Relaxed crystal structures

Ca2Pt9B6 (R-3m), relaxed in r2SCAN:
{"group": "R-3m", "cell": {"a": 10.416, "c": 8.143}, "sites": [["Ca", "6c", 0, 0, 0.2202], ["Pt", "9e", 0.5, 0, 0], ["Pt", "18h", 0.1609, 0.8391, 0.0013], ["B", "18g", 0.3328, 0, 0.5]]}

CaPt4Be4 (P42/n), relaxed in r2SCAN:
{"group": "P4_2/n", "origin": 2, "cell": {"a": 7.635, "c": 4.457}, "sites": [["Ca", "2b", 0.25, 0.25, 0.75], ["Pt", "8g", 0.6172, 0.1178, 0.1433], ["Be", "8g", 0.5895, 0.063, 0.6499]]}

CaCu4Ge2 (I4/mcm), relaxed in r2SCAN:
{"group": "I4/mcm", "cell": {"a": 7.681, "c": 7.334}, "sites": [["Ca", "4a", 0, 0, 0.25], ["Cu", "16l", 0.1427, 0.6427, 0.1642], ["Ge", "8h", 0.3435, 0.8435, 0]]}

CaPt4Ge2 (I4/mcm), no spin, relaxed in r2SCAN:
{"group": "I4/mcm", "cell": {"a": 7.331, "c": 9.302}, "sites": [["Ca", "4a", 0, 0, 0.25], ["Pt", "16l", 0.1428, 0.6428, 0.1491], ["Ge", "8h", 0.3421, 0.8421, 0]]}

CaPt4In2 (I4/mcm), no spin, relaxed in r2SCAN:
{"group": "I4/mcm", "cell": {"a": 7.922, "c": 8.849}, "sites": [["Ca", "4a", 0, 0, 0.25], ["Pt", "16l", 0.1466, 0.6466, 0.1637], ["In", "8h", 0.3473, 0.8473, 0]]}

CaPt4Pb2 (I4/mcm), relaxed in r2SCAN:
{"group": "I4/mcm", "cell": {"a": 7.768, "c": 9.716}, "sites": [["Ca", "4a", 0, 0, 0.25], ["Pt", "16l", 0.1443, 0.6443, 0.1646], ["Pb", "8h", 0.3426, 0.8426, 0]]}

CaPt4Ga2 (I4/mcm), no spin, relaxed in r2SCAN:
{"group": "I4/mcm", "cell": {"a": 7.35, "c": 9.246}, "sites": [["Ca", "4a", 0, 0, 0.25], ["Pt", "16l", 0.1422, 0.6422, 0.1514], ["Ga", "8h", 0.3422, 0.8422, 0]]}

CaPt3Be2 (P6/mmm), relaxed in r2SCAN:
{"group": "P6/mmm", "cell": {"a": 5.503, "c": 3.427}, "sites": [["Ca", "1a", 0, 0, 0], ["Be", "2c", "1/3", "2/3", 0], ["Pt", "3g", 0.5, 0, 0.5]]}

CaPt3BeGe (P-6m2), relaxed in r2SCAN:
{"group": "P-6m2", "cell": {"a": 5.551, "c": 3.734}, "sites": [["Ca", "1a", 0, 0, 0], ["Be", "1c", "1/3", "2/3", 0], ["Ge", "1e", "2/3", "1/3", 0], ["Pt", "3k", 0.4945, 0.5055, 0.5]]}

Ca3Pt4Ge4 (I-43m), no spin, relaxed in r2SCAN:
{"group": "I-43m", "cell": {"a": 7.718}, "sites": [["Ca", "6b", 0, 0.5, 0.5], ["Pt", "8c", 0.1494, 0.1494, 0.1494], ["Ge", "8c", 0.8241, 0.8241, 0.8241]]}

Ca3Pt4Al4 (I-43m), relaxed in r2SCAN:
{"group": "I-43m", "cell": {"a": 7.688}, "sites": [["Ca", "6b", 0, 0.5, 0.5], ["Pt", "8c", 0.1385, 0.1385, 0.1385], ["Al", "8c", 0.8162, 0.8162, 0.8162]]}

CaPt3GeB (P6/mmm), no spin, relaxed in r2SCAN:
{"group": "P6/mmm", "cell": {"a": 5.681, "c": 6.962}, "sites": [["Ca", "1a", 0, 0, 0], ["Ca", "1b", 0, 0, 0.5], ["Ge", "2c", "1/3", "2/3", 0], ["B", "2d", "1/3", "2/3", 0.5], ["Pt", "6i", 0.5, 0, 0.2927]]}

Ca3Pt11B4 (P6/mmm), no spin, relaxed in r2SCAN:
{"group": "P6/mmm", "cell": {"a": 5.466, "c": 10.77}, "sites": [["Ca", "1a", 0, 0, 0], ["Ca", "2e", 0, 0, 0.3418], ["Pt", "2c", "1/3", "2/3", 0], ["Pt", "3g", 0.5, 0, 0.5], ["Pt", "6i", 0.5, 0, 0.212], ["B", "4h", "1/3", "2/3", 0.3478]]}
